Relaxed structures from a DFT study of Al(CH3)2 adsorbed on Ru(10-15)

They can include metastable forms and reference structures, such as a clean host or a free molecule. Learned potentials proposed many of the starting structures, and made any amorphous part.

A slab (AlC2H6Ru80), relaxed in rev-vdW-DF2 with the first 40 atoms held:
89
Lattice="12.5651 0 0 -1.1695 10.7792 0 0 0 22.5" pbc="T T F"
Ru 6.883 0.747 6
Ru 6.591 3.442 6
Ru 6.299 6.136 6
Ru 6.006 8.831 6
Ru 0.308 0.034 6.134
Ru 0.016 2.728 6.134
Ru -0.276 5.423 6.134
Ru -0.569 8.118 6.134
Ru 4.544 1.856 6.804
Ru 4.252 4.551 6.804
Ru 3.96 7.246 6.804
Ru 3.667 9.941 6.804
Ru 10.535 1.143 6.937
Ru 10.242 3.838 6.937
Ru 9.95 6.533 6.937
Ru 9.657 9.227 6.937
Ru 2.498 0.271 7.607
Ru 2.205 2.966 7.607
Ru 1.913 5.661 7.607
Ru 1.621 8.355 7.607
Ru 8.196 2.252 7.741
Ru 7.903 4.947 7.741
Ru 7.611 7.642 7.741
Ru 7.318 10.337 7.741
Ru 0.159 1.381 8.411
Ru -0.134 4.075 8.411
Ru -0.426 6.77 8.411
Ru -0.718 9.465 8.411
Ru 6.149 0.667 8.544
Ru 5.857 3.362 8.544
Ru 5.564 6.057 8.544
Ru 5.272 8.752 8.544
Ru 10.385 2.49 9.214
Ru 10.092 5.185 9.214
Ru 9.8 7.88 9.214
Ru 9.508 10.574 9.214
Ru 3.81 1.777 9.348
Ru 3.518 4.471 9.348
Ru 3.225 7.166 9.348
Ru 2.933 9.861 9.348
Ru 8.346 0.906 10.008
Ru 8.048 3.595 10.007
Ru 7.755 6.295 10.012
Ru 7.462 8.994 10.007
Ru 1.767 0.191 10.111
Ru 1.475 2.886 10.112
Ru 1.182 5.58 10.121
Ru 0.89 8.276 10.12
Ru 6.004 2.013 10.8
Ru 5.707 4.709 10.794
Ru 5.415 7.406 10.793
Ru 5.122 10.102 10.801
Ru 11.959 1.297 10.945
Ru 11.671 3.989 10.94
Ru 11.379 6.688 10.923
Ru 11.086 9.387 10.939
Ru 3.926 0.428 11.642
Ru 3.632 3.117 11.645
Ru 3.339 5.819 11.644
Ru 9.625 2.404 11.736
Ru 9.331 5.071 11.742
Ru 9.032 7.827 11.743
Ru 3.049 8.508 11.65
Ru 8.748 10.495 11.735
Ru 1.555 1.532 12.327
Ru 1.313 4.195 12.313
Ru 0.722 9.656 12.312
Ru 0.98 6.922 12.36
Ru 7.549 0.821 12.474
Ru 7.251 3.514 12.477
Ru 6.95 6.208 12.502
Ru 6.667 8.907 12.476
Ru 11.892 2.657 13.085
Ru 11.588 5.353 13.117
Ru 11.296 8.038 13.117
Ru 11.017 10.734 13.085
Ru 5.316 1.939 13.232
Ru 5.02 4.634 13.228
Ru 4.735 7.335 13.229
Ru 4.436 10.025 13.233
Al 9.258 6.455 13.972
C 0.082 6.827 14.505
H 1.183 6.945 14.635
H -0.197 5.891 15.068
H -0.39 7.68 15.069
C 8.877 6.412 15.911
H 8.451 5.435 16.187
H 8.146 7.194 16.168
H 9.788 6.577 16.508

A slab (AlC2H6Ru80), relaxed in rev-vdW-DF2 with the first 40 atoms held:
89
Lattice="12.5651 0 0 -1.1695 10.7792 0 0 0 22.5" pbc="T T F"
Ru 6.883 0.747 6
Ru 6.591 3.442 6
Ru 6.299 6.136 6
Ru 6.006 8.831 6
Ru 0.308 0.034 6.134
Ru 0.016 2.728 6.134
Ru -0.276 5.423 6.134
Ru -0.569 8.118 6.134
Ru 4.544 1.856 6.804
Ru 4.252 4.551 6.804
Ru 3.96 7.246 6.804
Ru 3.667 9.941 6.804
Ru 10.535 1.143 6.937
Ru 10.242 3.838 6.937
Ru 9.95 6.533 6.937
Ru 9.657 9.227 6.937
Ru 2.498 0.271 7.607
Ru 2.205 2.966 7.607
Ru 1.913 5.661 7.607
Ru 1.621 8.355 7.607
Ru 8.196 2.252 7.741
Ru 7.903 4.947 7.741
Ru 7.611 7.642 7.741
Ru 7.318 10.337 7.741
Ru 0.159 1.381 8.411
Ru -0.134 4.075 8.411
Ru -0.426 6.77 8.411
Ru -0.718 9.465 8.411
Ru 6.149 0.667 8.544
Ru 5.857 3.362 8.544
Ru 5.564 6.057 8.544
Ru 5.272 8.752 8.544
Ru 10.385 2.49 9.214
Ru 10.092 5.185 9.214
Ru 9.8 7.88 9.214
Ru 9.508 10.574 9.214
Ru 3.81 1.777 9.348
Ru 3.518 4.471 9.348
Ru 3.225 7.166 9.348
Ru 2.933 9.861 9.348
Ru 8.335 0.904 10.018
Ru 8.037 3.611 9.998
Ru 7.762 6.295 10.008
Ru 7.455 8.976 9.998
Ru 1.764 0.195 10.121
Ru 1.473 2.881 10.12
Ru 1.182 5.582 10.113
Ru 0.891 8.275 10.113
Ru 6.006 2.013 10.799
Ru 5.71 4.712 10.803
Ru 5.42 7.402 10.803
Ru 5.128 10.104 10.801
Ru 11.384 6.688 10.938
Ru 11.968 1.298 10.964
Ru 11.69 3.98 10.951
Ru 11.101 9.398 10.951
Ru 3.931 0.429 11.643
Ru 3.344 5.818 11.648
Ru 9.635 2.453 11.681
Ru 3.636 3.117 11.653
Ru 9.335 5.107 11.73
Ru 9.043 7.792 11.731
Ru 3.052 8.51 11.651
Ru 8.768 10.449 11.682
Ru 1.305 4.236 12.328
Ru 0.988 6.925 12.327
Ru 0.719 9.612 12.329
Ru 1.552 1.532 12.358
Ru 7.255 3.522 12.477
Ru 6.975 6.211 12.476
Ru 6.67 8.899 12.476
Ru 7.576 0.824 12.552
Ru 11.6 5.367 13.091
Ru 11.31 8.024 13.091
Ru 5.325 1.948 13.233
Ru 11.896 2.685 13.169
Ru 5.024 4.64 13.233
Ru 4.734 7.327 13.235
Ru 4.448 10.02 13.234
Ru 11.027 10.708 13.169
Al 9.974 1.082 13.796
C 10.826 2.783 15.077
H 10.457 3.823 15.101
H 9.856 9.291 15.101
C 10.002 10.384 15.077
H 9.967 2.234 15.548
H 9.051 10.746 15.553
H 11.665 2.641 15.777
H 10.797 10.696 15.773

A slab (AlC2H6Ru80), relaxed in rev-vdW-DF2 with the first 40 atoms held:
89
Lattice="12.5651 0 0 -1.1695 10.7792 0 0 0 22.5" pbc="T T F"
Ru 6.883 0.747 6
Ru 6.591 3.442 6
Ru 6.299 6.136 6
Ru 6.006 8.831 6
Ru 0.308 0.034 6.134
Ru 0.016 2.728 6.134
Ru -0.276 5.423 6.134
Ru -0.569 8.118 6.134
Ru 4.544 1.856 6.804
Ru 4.252 4.551 6.804
Ru 3.96 7.246 6.804
Ru 3.667 9.941 6.804
Ru 10.535 1.143 6.937
Ru 10.242 3.838 6.937
Ru 9.95 6.533 6.937
Ru 9.657 9.227 6.937
Ru 2.498 0.271 7.607
Ru 2.205 2.966 7.607
Ru 1.913 5.661 7.607
Ru 1.621 8.355 7.607
Ru 8.196 2.252 7.741
Ru 7.903 4.947 7.741
Ru 7.611 7.642 7.741
Ru 7.318 10.337 7.741
Ru 0.159 1.381 8.411
Ru -0.134 4.075 8.411
Ru -0.426 6.77 8.411
Ru -0.718 9.465 8.411
Ru 6.149 0.667 8.544
Ru 5.857 3.362 8.544
Ru 5.564 6.057 8.544
Ru 5.272 8.752 8.544
Ru 10.385 2.49 9.214
Ru 10.092 5.185 9.214
Ru 9.8 7.88 9.214
Ru 9.508 10.574 9.214
Ru 3.81 1.777 9.348
Ru 3.518 4.471 9.348
Ru 3.225 7.166 9.348
Ru 2.933 9.861 9.348
Ru 8.347 0.905 10.009
Ru 8.052 3.597 10.011
Ru 7.759 6.296 10.02
Ru 7.46 8.995 10.007
Ru 1.765 0.195 10.114
Ru 1.472 2.879 10.11
Ru 1.178 5.583 10.119
Ru 0.886 8.27 10.124
Ru 6.004 2.012 10.801
Ru 5.709 4.708 10.795
Ru 5.418 7.407 10.792
Ru 5.124 10.101 10.802
Ru 11.968 1.29 10.943
Ru 11.376 6.694 10.927
Ru 11.086 9.379 10.942
Ru 11.686 4.006 10.954
Ru 3.927 0.425 11.646
Ru 3.635 3.116 11.645
Ru 3.34 5.817 11.647
Ru 3.045 8.508 11.646
Ru 9.628 2.404 11.726
Ru 9.34 5.077 11.739
Ru 9.038 7.825 11.745
Ru 8.749 10.499 11.736
Ru 1.563 1.532 12.331
Ru 1.343 4.223 12.306
Ru 0.966 6.899 12.343
Ru 0.712 9.629 12.322
Ru 7.553 0.821 12.473
Ru 7.25 3.513 12.479
Ru 6.947 6.207 12.505
Ru 6.665 8.904 12.479
Ru 11.898 2.686 13.118
Ru 11.306 8.039 13.092
Ru 11.018 10.722 13.091
Ru 5.319 1.939 13.233
Ru 5.023 4.631 13.23
Ru 11.611 5.281 13.155
Ru 4.728 7.333 13.229
Ru 4.436 10.027 13.233
Al 9.289 6.485 13.972
C 11.531 4.064 14.939
H 11.957 3 15.073
H 10.53 4.03 15.39
H -0.341 4.649 15.568
C 8.782 6.4 15.88
H 8.324 5.426 16.112
H 8.044 7.185 16.102
H 9.655 6.544 16.535

A slab (AlC2H6Ru80), relaxed in rev-vdW-DF2 with the first 40 atoms held:
89
Lattice="12.5651 0 0 -1.1695 10.7792 0 0 0 22.5" pbc="T T F"
Ru 6.883 0.747 6
Ru 6.591 3.442 6
Ru 6.299 6.136 6
Ru 6.006 8.831 6
Ru 0.308 0.034 6.134
Ru 0.016 2.728 6.134
Ru -0.276 5.423 6.134
Ru -0.569 8.118 6.134
Ru 4.544 1.856 6.804
Ru 4.252 4.551 6.804
Ru 3.96 7.246 6.804
Ru 3.667 9.941 6.804
Ru 10.535 1.143 6.937
Ru 10.242 3.838 6.937
Ru 9.95 6.533 6.937
Ru 9.657 9.227 6.937
Ru 2.498 0.271 7.607
Ru 2.205 2.966 7.607
Ru 1.913 5.661 7.607
Ru 1.621 8.355 7.607
Ru 8.196 2.252 7.741
Ru 7.903 4.947 7.741
Ru 7.611 7.642 7.741
Ru 7.318 10.337 7.741
Ru 0.159 1.381 8.411
Ru -0.134 4.075 8.411
Ru -0.426 6.77 8.411
Ru -0.718 9.465 8.411
Ru 6.149 0.667 8.544
Ru 5.857 3.362 8.544
Ru 5.564 6.057 8.544
Ru 5.272 8.752 8.544
Ru 10.385 2.49 9.214
Ru 10.092 5.185 9.214
Ru 9.8 7.88 9.214
Ru 9.508 10.574 9.214
Ru 3.81 1.777 9.348
Ru 3.518 4.471 9.348
Ru 3.225 7.166 9.348
Ru 2.933 9.861 9.348
Ru 8.344 0.905 10.02
Ru 8.051 3.604 10.011
Ru 7.762 6.296 10.009
Ru 7.462 8.985 10.007
Ru 1.762 0.195 10.124
Ru 1.471 2.883 10.119
Ru 1.177 5.587 10.109
Ru 0.889 8.271 10.115
Ru 6.003 2.017 10.794
Ru 5.708 4.712 10.801
Ru 5.419 7.404 10.8
Ru 5.124 10.099 10.795
Ru 11.962 1.292 10.927
Ru 11.382 6.697 10.943
Ru 11.085 9.386 10.943
Ru 11.689 3.984 10.954
Ru 3.921 0.43 11.644
Ru 3.633 3.12 11.649
Ru 3.345 5.818 11.645
Ru 3.045 8.511 11.647
Ru 9.627 2.434 11.739
Ru 9.335 5.107 11.726
Ru 9.043 7.791 11.735
Ru 8.751 10.466 11.745
Ru 1.547 1.551 12.344
Ru 1.341 4.245 12.306
Ru 0.977 6.923 12.331
Ru 0.713 9.608 12.323
Ru 7.533 0.821 12.505
Ru 7.25 3.517 12.479
Ru 6.968 6.21 12.473
Ru 6.664 8.904 12.478
Ru 11.611 5.318 13.118
Ru 11.307 8.059 13.091
Ru 11.013 10.743 13.092
Ru 5.313 1.944 13.229
Ru 11.886 2.722 13.154
Ru 5.026 4.639 13.234
Ru 4.731 7.33 13.233
Ru 4.435 10.021 13.229
Al 9.879 1.047 13.974
C 11.557 3.895 14.938
H 11.747 5.026 15.07
H 10.573 3.716 15.392
H -0.206 3.472 15.566
C 9.363 1.018 15.882
H 8.836 0.079 16.108
H 8.682 1.853 16.11
H 10.243 1.091 16.539
